Relaxed point defects in Hf7ZrO16 (P-1)

Each is one defect in a periodic cell, named by the atoms that it adds and removes. Nearby atoms may have rearranged, and its site needn't be the most stable one. Unless it was free, the lattice is the bulk crystal's, which may come from another functional.

Se in place of one Zr atom (Hf28O64SeZr3, charge -1, atomic moments summing to 0.8 μB), loosely relaxed in HSE06:
96
Lattice="5.1109 -3.9382 -7.9499 -6.3198 -8.2262 0.003 -5.5709 4.271 -7.9427" pbc="T T T"
O -4.359 -5.324 -15.094
O -1.245 -1.209 -15.042
O -7.15 -6.112 -14.007
O -3.816 -1.953 -13.989
O -5.825 -3.885 -13.797
Hf -3.67 -4.041 -13.65
Hf -0.504 0.061 -13.663
O -2.531 -5.736 -13.05
O 0.627 -1.625 -13.035
Hf -6.589 -5.049 -12.216
Hf -3.392 -0.935 -12.2
O -5.654 -7.065 -12.025
O -2.495 -2.952 -12.019
O -4.493 -4.78 -11.786
O -1.354 -0.664 -11.816
Hf -3.541 -6.8 -11.633
Hf -0.417 -2.708 -11.641
O -1.618 -7.45 -11.07
O -6.98 -3.382 -11.059
O 1.515 -3.358 -11.062
O -3.842 0.758 -11.073
O -7.671 -6.121 -10.823
O -4.501 -1.986 -10.839
Hf -6.519 -7.792 -10.203
Hf -3.361 -3.696 -10.208
O -9.651 -4.088 -10.059
O -1.201 -4.063 -10.071
O -6.504 0.046 -10.058
O -4.313 -8.176 -10.032
O -3.074 -5.773 -9.818
O 0.086 -1.659 -9.841
Zr -6.2 -2.07 -9.678
Hf -3.042 2.029 -9.685
Hf -0.848 -6.159 -9.599
Zr 2.278 -2.065 -9.645
O 0.287 -7.895 -9.091
O 3.396 -3.787 -9.063
O -1.919 0.35 -9.083
O -5.062 -3.775 -9.048
O -2.609 -2.361 -8.863
O -5.771 -6.508 -8.819
O 0.341 -5.004 -8.284
Hf -3.807 -7.178 -8.21
Hf -9.164 -3.057 -8.214
Hf -0.678 -3.092 -8.212
Hf -6.025 1.06 -8.209
O -8.217 -5.098 -8.068
O -5.066 -0.974 -8.055
O -2.904 -9.262 -8.03
O -1.773 -7.05 -7.97
O -3.915 1.298 -7.871
O -7.068 -2.82 -7.837
O 1.415 -2.777 -7.784
Hf -0.787 -8.932 -7.693
Hf -6.117 -4.852 -7.677
Hf 2.291 -4.866 -7.671
Hf -2.954 -0.73 -7.698
O -1.02 -1.348 -7.098
O -4.181 -5.514 -7.046
O -1.809 -3.993 -6.871
O -4.871 -8.237 -6.821
O -10.217 -4.118 -6.829
O -7.054 -0.022 -6.84
Hf -3.754 -9.963 -6.228
Zr -9.086 -5.833 -6.219
Hf -5.94 -1.708 -6.237
O -6.86 -6.22 -6.06
O -3.743 -2.081 -6.078
O -5.634 -3.801 -5.865
O -2.472 0.295 -5.86
O 2.839 -3.828 -5.84
Se -0.622 -5.826 -5.702
Hf -3.428 -4.134 -5.742
Hf -0.259 -0.093 -5.708
O 0.852 -1.782 -5.069
O -2.216 -5.779 -4.97
O -2.969 -8.621 -4.868
O 0.147 -4.488 -4.86
O -8.31 -4.538 -4.835
O -5.172 -0.424 -4.848
Hf -6.372 -5.176 -4.234
Hf -3.246 -1.079 -4.244
O -5.448 -7.241 -4.061
O -2.272 -3.092 -4.103
O -4.265 -4.979 -3.904
O -1.14 -0.815 -3.86
Hf -3.376 -7.033 -3.66
Hf -0.213 -2.792 -3.666
O -7.428 -6.259 -2.851
O -4.276 -2.19 -2.904
Hf -3.153 -3.856 -2.277
Hf -6.336 -7.949 -2.234
O -2.849 -5.96 -1.895
O 0.312 -1.814 -1.886
O -5.534 -6.697 -0.872
O -2.376 -2.577 -0.887

Se in place of one Zr atom (Hf28O64SeZr3, charge -2), loosely relaxed in HSE06:
96
Lattice="5.1109 -3.9382 -7.9499 -6.3198 -8.2262 0.003 -5.5709 4.271 -7.9427" pbc="T T T"
O -4.344 -5.335 -15.103
O -1.234 -1.219 -15.048
O -7.146 -6.126 -14.003
O -3.772 -1.971 -14.024
O -5.826 -3.928 -13.829
Hf -3.659 -4.049 -13.656
Hf -0.514 0.05 -13.66
O -2.526 -5.741 -13.05
O 0.626 -1.63 -13.029
Hf -6.585 -5.059 -12.211
Hf -3.437 -0.93 -12.196
O -5.649 -7.069 -12.023
O -2.51 -2.962 -12.022
O -4.495 -4.774 -11.787
O -1.366 -0.675 -11.815
Hf -3.538 -6.799 -11.63
Hf -0.425 -2.713 -11.638
O -1.617 -7.449 -11.075
O 1.515 -3.363 -11.067
O -6.988 -3.429 -11.006
O -3.813 0.76 -11.04
O -7.671 -6.138 -10.828
O -4.454 -1.95 -10.743
Hf -6.518 -7.802 -10.204
Hf -3.347 -3.685 -10.196
O -1.203 -4.066 -10.082
O -6.49 0.03 -10.064
O -4.309 -8.186 -10.036
O -9.649 -4.102 -10.048
O -3.077 -5.773 -9.822
O 0.094 -1.663 -9.842
Zr -6.19 -2.085 -9.673
Hf -3.034 2.031 -9.672
Hf -0.838 -6.161 -9.597
Zr 2.281 -2.081 -9.644
O 0.302 -7.899 -9.096
O 3.399 -3.797 -9.068
O -1.894 0.359 -9.054
O -5.041 -3.783 -9.027
O -2.571 -2.335 -8.883
O -5.765 -6.507 -8.831
O 0.362 -5 -8.334
Hf -3.801 -7.188 -8.216
Hf -9.155 -3.066 -8.214
Hf -0.673 -3.113 -8.2
Hf -6.019 1.054 -8.215
O -8.207 -5.102 -8.056
O -2.9 -9.283 -8.031
O -1.78 -7.088 -8.026
O -5.054 -0.98 -8.04
O -3.908 1.292 -7.864
O -7.056 -2.829 -7.829
O 1.423 -2.783 -7.772
Hf -0.783 -8.939 -7.715
Hf -6.105 -4.861 -7.668
Hf 2.281 -4.879 -7.669
Hf -2.943 -0.742 -7.691
O -1.012 -1.369 -7.069
O -4.19 -5.55 -7.031
O -1.873 -3.996 -6.957
O -4.87 -8.251 -6.834
O -10.215 -4.126 -6.828
O -7.044 -0.035 -6.843
Hf -3.741 -9.972 -6.223
Zr -9.083 -5.836 -6.211
Hf -5.923 -1.722 -6.234
O -6.856 -6.225 -6.055
O -3.734 -2.089 -6.069
O -5.622 -3.814 -5.861
O -2.467 0.295 -5.857
O 2.857 -3.833 -5.844
Hf -3.374 -4.177 -5.747
Hf -0.246 -0.094 -5.7
Se -0.488 -5.997 -5.456
O 0.895 -1.734 -5.032
O -2.946 -8.615 -4.876
O -2.227 -5.782 -4.894
O 0.236 -4.362 -4.925
O -8.309 -4.539 -4.833
O -5.171 -0.428 -4.847
Hf -6.362 -5.178 -4.231
Hf -3.236 -1.09 -4.247
O -5.44 -7.241 -4.059
O -2.256 -3.098 -4.106
O -4.285 -4.975 -3.867
O -1.135 -0.817 -3.862
Hf -3.365 -7.023 -3.662
Hf -0.184 -2.813 -3.682
O -4.268 -2.201 -2.916
O -7.424 -6.263 -2.848
Hf -3.141 -3.869 -2.289
Hf -6.331 -7.967 -2.239
O -2.843 -5.967 -1.882
O 0.32 -1.82 -1.874
O -5.528 -6.711 -0.876
O -2.364 -2.585 -0.896
